Relaxed structures: R3m MoS2(0001) on P4mm BaTiO3(100)

9 cells of MoS2(0001) on 5 of BaTiO3(100), with [10-10] along [011]; the film is strained by +3.1% and −1.1% in the plane and −0.1% along its normal. The learned potential PET-MAD placed the film on the substrate, for up to three pairs of terminations. DFT then relaxed up to 6 Å on each side of the interface, with the rest of the substrate held and the rest of the film rigid, and the same atoms of each slab alone.

The interface (25 Ba, 36 Mo, 75 O, 72 S and 25 Ti atoms), relaxed in r2SCAN+rVV10:
233
Lattice="3.9762 4.0379 0 -11.9285 8.0758 0 0 0 56" pbc="T T F"
O 0.096 1.929 6.715
O -1.941 3.887 6.737
O 2.035 3.887 6.737
O -7.856 5.967 6.715
O -3.88 5.967 6.715
O 0.096 5.967 6.715
O -9.893 7.925 6.737
O -5.917 7.925 6.737
O -1.941 7.925 6.737
O -7.856 10.005 6.715
Ti -2.064 2.096 6.848
Ti 1.912 2.096 6.848
Ti -6.04 6.134 6.848
Ti -2.064 6.134 6.848
Ti -6.04 10.172 6.848
Ba -3.995 4.047 8.648
Ba -0.019 4.047 8.648
Ba 3.957 4.047 8.648
Ba -7.971 8.085 8.648
Ba -3.995 8.085 8.648
O -1.965 1.966 8.728
O -5.942 6.004 8.728
O -1.965 6.004 8.728
O -9.918 10.042 8.728
O -5.942 10.042 8.728
O 0.048 1.962 10.715
Ti -2.057 2.101 10.733
Ti 1.919 2.101 10.733
O -1.969 3.935 10.718
O 2.007 3.935 10.718
O -7.904 6 10.715
O -3.928 6 10.715
O 0.048 6 10.715
Ti -6.033 6.139 10.733
Ti -2.057 6.139 10.733
O -9.921 7.973 10.718
O -5.945 7.973 10.718
O -1.969 7.973 10.718
O -7.904 10.038 10.715
Ti -6.033 10.177 10.733
Ba 0 0.013 12.701
O -1.988 1.974 12.701
Ba -3.976 4.051 12.701
Ba 0 4.051 12.701
O -5.964 6.012 12.701
O -1.988 6.012 12.701
Ba -7.952 8.088 12.701
Ba -3.976 8.088 12.701
O -9.94 10.05 12.701
O -5.964 10.05 12.701
O 0 1.974 14.689
Ti -1.988 2.087 14.689
Ti 1.988 2.087 14.689
O -1.988 3.953 14.689
O 1.988 3.953 14.689
O -7.952 6.012 14.689
O -3.976 6.012 14.689
O 0 6.012 14.689
Ti -5.964 6.125 14.689
Ti -1.988 6.125 14.689
O -9.94 7.991 14.689
O -5.964 7.991 14.689
O -1.988 7.991 14.689
O -7.952 10.05 14.689
Ti -5.964 10.163 14.689
Ba 0 0.013 16.677
O -1.988 1.974 16.677
Ba -3.976 4.051 16.677
Ba 0 4.051 16.677
O -5.964 6.012 16.677
O -1.988 6.012 16.677
Ba -7.952 8.088 16.677
Ba -3.976 8.088 16.677
O -9.94 10.05 16.677
O -5.964 10.05 16.677
O 0 1.974 18.665
Ti -1.988 2.087 18.665
Ti 1.988 2.087 18.665
O -1.988 3.953 18.665
O 1.988 3.953 18.665
O -7.952 6.012 18.665
O -3.976 6.012 18.665
O 0 6.012 18.665
Ti -5.964 6.125 18.665
Ti -1.988 6.125 18.665
O -9.94 7.991 18.665
O -5.964 7.991 18.665
O -1.988 7.991 18.665
O -7.952 10.05 18.665
Ti -5.964 10.163 18.665
Ba 0.002 0.01 20.639
O -1.99 1.973 20.622
Ba -3.974 4.048 20.639
Ba 0.002 4.048 20.639
O -5.965 6.012 20.622
O -1.99 6.011 20.622
Ba -7.95 8.085 20.639
Ba -3.974 8.086 20.639
O -9.941 10.05 20.623
O -5.967 10.049 20.622
O -0.007 1.979 22.658
Ti -1.975 2.073 22.699
Ti 2.002 2.074 22.699
O -1.99 3.97 22.669
O 1.985 3.971 22.67
O -7.959 6.018 22.657
O -3.983 6.017 22.661
O -0.007 6.018 22.659
Ti -5.951 6.112 22.699
Ti -1.975 6.111 22.699
O -9.943 8.008 22.666
O -5.967 8.009 22.671
O -1.992 8.008 22.666
O -7.959 10.055 22.662
Ti -5.953 10.148 22.698
Ba 0.01 0.02 24.565
O -1.991 1.973 24.571
Ba -3.974 4.051 24.566
Ba 0.003 4.053 24.568
O -5.972 6.006 24.571
O -1.99 6.014 24.572
Ba -7.954 8.085 24.567
Ba -3.966 8.098 24.566
O -9.947 10.046 24.571
O -5.964 10.053 24.572
S -0.365 2.384 27.732
S 2.717 3.288 27.738
S -2.574 4.634 27.737
S 0.516 5.534 27.736
S -7.876 5.978 27.73
S -4.788 6.872 27.737
S -1.7 7.779 27.732
S -10.089 8.225 27.731
S -6.993 9.123 27.739
Mo 1.41 1.945 29.278
Mo -3.894 3.292 29.277
Mo -0.798 4.186 29.277
Mo 2.293 5.088 29.278
Mo -6.102 5.536 29.277
Mo -3.007 6.432 29.277
Mo -8.311 7.777 29.276
Mo -5.216 8.676 29.277
Mo -7.427 10.92 29.277
S -0.368 2.39 30.819
S 2.723 3.289 30.819
S -2.578 4.632 30.818
S 0.513 5.532 30.819
S -7.88 5.98 30.819
S -4.786 6.877 30.819
S -1.696 7.775 30.818
S -10.088 8.222 30.818
S -6.996 9.12 30.818
S 0.016 0.574 33.884
S -2.193 2.817 33.884
S 0.9 3.715 33.884
S -4.402 5.061 33.884
S -1.309 5.958 33.884
S -6.611 7.304 33.884
S -3.518 8.201 33.884
S -8.82 9.547 33.884
S -5.727 10.444 33.884
Mo -0.416 2.372 35.432
Mo 2.677 3.269 35.432
Mo -2.625 4.615 35.432
Mo 0.468 5.512 35.432
Mo -7.926 5.961 35.432
Mo -4.833 6.858 35.432
Mo -1.741 7.755 35.432
Mo -10.135 8.204 35.432
Mo -7.042 9.101 35.432
S 0.016 0.574 36.978
S -2.193 2.817 36.978
S 0.899 3.715 36.978
S -4.402 5.061 36.978
S -1.31 5.958 36.978
S -6.611 7.304 36.978
S -3.519 8.201 36.978
S -8.82 9.547 36.978
S -5.728 10.445 36.978
S 1.341 1.92 40.084
S -3.96 3.266 40.084
S -0.868 4.163 40.084
S 2.225 5.061 40.084
S -6.169 5.509 40.084
S -3.077 6.407 40.084
S -8.378 7.752 40.084
S -5.286 8.65 40.084
S -7.495 10.893 40.084
Mo 0.026 0.577 41.631
Mo -2.183 2.82 41.631
Mo 0.91 3.717 41.631
Mo -4.392 5.063 41.631
Mo -1.299 5.961 41.631
Mo -6.601 7.307 41.631
Mo -3.508 8.204 41.631
Mo -8.81 9.55 41.631
Mo -5.717 10.447 41.631
S 1.341 1.92 43.177
S -3.96 3.266 43.177
S -0.868 4.163 43.177
S 2.225 5.061 43.177
S -6.169 5.509 43.177
S -3.077 6.407 43.177
S -8.379 7.753 43.177
S -5.286 8.65 43.177
S -7.495 10.893 43.177
S -0.463 2.359 46.209
S 2.63 3.257 46.209
S -2.672 4.603 46.209
S 0.421 5.5 46.209
S -7.973 5.949 46.209
S -4.881 6.846 46.209
S -1.788 7.743 46.209
S -10.182 8.192 46.209
S -7.09 9.089 46.209
Mo 1.316 1.915 47.754
Mo -3.986 3.261 47.754
Mo -0.893 4.159 47.754
Mo 2.199 5.056 47.754
Mo -6.195 5.505 47.754
Mo -3.102 6.402 47.754
Mo -8.404 7.748 47.754
Mo -5.311 8.645 47.754
Mo -7.52 10.888 47.754
S -0.463 2.36 49.3
S 2.63 3.257 49.3
S -2.672 4.603 49.3
S 0.421 5.501 49.3
S -7.973 5.949 49.3
S -4.881 6.847 49.3
S -1.788 7.744 49.3
S -10.182 8.193 49.3
S -7.09 9.09 49.3

The strained slab of R3m MoS2(0001) alone (36 Mo and 72 S atoms), relaxed in r2SCAN+rVV10:
108
Lattice="3.9762 4.0379 0 -11.9285 8.0758 0 0 0 34.56" pbc="T T F"
S -0.363 2.396 6.506
S 2.729 3.293 6.506
S -2.572 4.639 6.506
S 0.52 5.537 6.506
S -7.874 5.985 6.506
S -4.781 6.883 6.506
S -1.689 7.78 6.506
S -10.083 8.229 6.506
S -6.99 9.126 6.506
Mo 1.413 1.951 8.053
Mo -3.888 3.297 8.053
Mo -0.796 4.194 8.053
Mo 2.297 5.091 8.053
Mo -6.097 5.54 8.053
Mo -3.005 6.437 8.053
Mo -8.306 7.783 8.053
Mo -5.214 8.681 8.053
Mo -7.423 10.924 8.053
S -0.365 2.398 9.597
S 2.727 3.295 9.597
S -2.574 4.641 9.597
S 0.518 5.538 9.597
S -7.876 5.987 9.597
S -4.783 6.884 9.597
S -1.691 7.781 9.597
S -10.085 8.23 9.597
S -6.992 9.127 9.597
S 0.042 0.598 12.638
S -2.167 2.841 12.638
S 0.925 3.738 12.638
S -4.376 5.084 12.638
S -1.284 5.982 12.638
S -6.585 7.328 12.638
S -3.493 8.225 12.638
S -8.794 9.571 12.638
S -5.701 10.468 12.638
Mo -0.39 2.395 14.185
Mo 2.703 3.292 14.185
Mo -2.599 4.638 14.185
Mo 0.494 5.536 14.185
Mo -7.9 5.984 14.185
Mo -4.808 6.882 14.185
Mo -1.715 7.779 14.185
Mo -10.109 8.228 14.185
Mo -7.017 9.125 14.185
S 0.042 0.598 15.731
S -2.167 2.841 15.731
S 0.925 3.739 15.731
S -4.376 5.085 15.731
S -1.284 5.982 15.731
S -6.585 7.328 15.731
S -3.493 8.225 15.731
S -8.794 9.571 15.731
S -5.702 10.468 15.731
S 1.367 1.944 18.837
S -3.934 3.29 18.837
S -0.842 4.187 18.837
S 2.251 5.084 18.837
S -6.143 5.533 18.837
S -3.051 6.43 18.837
S -8.352 7.776 18.837
S -5.26 8.674 18.837
S -7.469 10.917 18.837
Mo 0.052 0.601 20.384
Mo -2.157 2.844 20.384
Mo 0.936 3.741 20.384
Mo -4.366 5.087 20.384
Mo -1.273 5.984 20.384
Mo -6.575 7.33 20.384
Mo -3.482 8.228 20.384
Mo -8.784 9.574 20.384
Mo -5.691 10.471 20.384
S 1.367 1.944 21.93
S -3.935 3.29 21.93
S -0.842 4.187 21.93
S 2.251 5.084 21.93
S -6.144 5.533 21.93
S -3.051 6.43 21.93
S -8.353 7.776 21.93
S -5.26 8.674 21.93
S -7.469 10.917 21.93
S -0.437 2.383 24.962
S 2.656 3.28 24.962
S -2.646 4.626 24.962
S 0.447 5.524 24.962
S -7.947 5.972 24.962
S -4.855 6.87 24.962
S -1.762 7.767 24.962
S -10.156 8.216 24.962
S -7.064 9.113 24.962
Mo 1.342 1.939 26.508
Mo -3.96 3.285 26.508
Mo -0.867 4.182 26.508
Mo 2.225 5.08 26.508
Mo -6.169 5.528 26.508
Mo -3.076 6.426 26.508
Mo -8.378 7.772 26.508
Mo -5.285 8.669 26.508
Mo -7.494 10.912 26.508
S -0.437 2.384 28.054
S 2.656 3.281 28.054
S -2.646 4.627 28.054
S 0.447 5.524 28.054
S -7.947 5.973 28.054
S -4.855 6.87 28.054
S -1.762 7.768 28.054
S -10.156 8.216 28.054
S -7.064 9.114 28.054
